Relaxed structures: GaAs/In0.4375Al0.5625As on In0.6875Ga0.3125P(001)

Each layer is strained to the substrate's lattice, and an alloy is one quasirandom cell.

A superlattice of the two layers (Al14As48Ga24In10), relaxed in r2SCAN:
96
Lattice="8.1232 0 0 0 8.1232 0 0 0 34.5259" pbc="T T T"
Ga 8.11 4.078 0.633
Ga 8.11 8.108 0.64
Ga 4.074 4.078 0.684
Ga 4.074 8.107 0.686
As 2.019 4.063 2.04
As 2.019 8.122 2.043
As 6.104 4.079 2.069
As 6.104 8.106 2.072
Ga 2.024 2.032 3.439
Ga 6.1 2.032 3.445
Ga 2.023 6.092 3.443
Ga 6.099 6.092 3.475
As 0.002 2.031 4.845
As 4.06 2.031 4.834
As 4.054 6.092 4.845
As 0.007 6.092 4.856
Ga 0.003 0.002 6.241
Ga 4.059 0.002 6.238
Ga 0.003 4.06 6.24
Ga 4.059 4.06 6.238
As 2.029 0.002 7.636
As 6.096 0 7.633
As 2.029 4.06 7.635
As 6.095 4.061 7.632
Ga 2.026 2.032 9.028
Ga 6.099 2.031 9.028
Ga 2.026 6.092 9.029
Ga 6.099 6.092 9.029
As 0.003 2.032 10.436
As 4.06 2.032 10.405
As 0.001 6.091 10.44
As 4.061 6.092 10.41
Ga 0.003 0.003 11.837
Ga 4.059 0.003 11.794
Ga 0.003 4.059 11.843
Ga 4.06 4.058 11.797
As 2.055 0.001 13.215
As 6.069 0.008 13.201
As 2.057 4.06 13.222
As 6.068 4.054 13.208
Ga 2.071 2.027 14.62
Ga 6.055 2.027 14.615
Ga 2.071 6.096 14.614
Ga 6.055 6.096 14.579
As 8.122 2.028 15.928
As 8.107 6.095 15.897
As 4.065 2.021 16.098
As 4.083 6.102 16.067
Al 4.077 4.075 17.477
In 8.097 4.074 17.514
Al 4.078 8.109 17.518
In 8.099 8.109 17.522
As 2.143 4.152 18.949
As 5.968 4.058 19.03
As 2.127 8.034 18.986
As 5.988 0.004 19.067
Al 6.042 2.048 20.448
Al 2.078 6.076 20.438
Al 6.044 6.076 20.435
In 2.084 2.048 20.482
As 8.12 5.994 21.765
As 8.008 2.128 21.889
As 4.064 6.091 21.901
As 4.186 2.03 22.029
Al 4.09 4.096 23.347
Al 8.085 4.099 23.333
Al 4.095 8.088 23.347
In 8.082 8.086 23.345
As 2.034 4.066 24.671
As 2.138 0.001 24.768
As 6.077 4.176 24.788
As 5.973 8.015 24.887
In 2.099 2.06 26.344
In 6.035 2.058 26.339
In 2.096 6.068 26.346
Al 6.041 6.07 26.342
As 8.02 6.086 27.73
As 0.004 2.035 27.852
As 4.184 6.07 27.951
As 4.07 2.046 28.071
Al 4.099 4.093 29.423
In 8.081 4.101 29.398
Al 4.099 8.086 29.391
In 8.083 8.081 29.386
As 2.121 4.184 30.844
As 2.128 8 30.828
As 5.995 4.064 30.977
As 5.991 8.119 30.959
In 2.063 2.026 32.304
Al 2.063 6.096 32.348
Al 6.06 2.026 32.355
Al 6.061 6.096 32.361
As 0.003 6.096 33.719
As 8.041 2.027 33.79
As 4.06 6.094 33.79
As 4.146 2.029 33.862
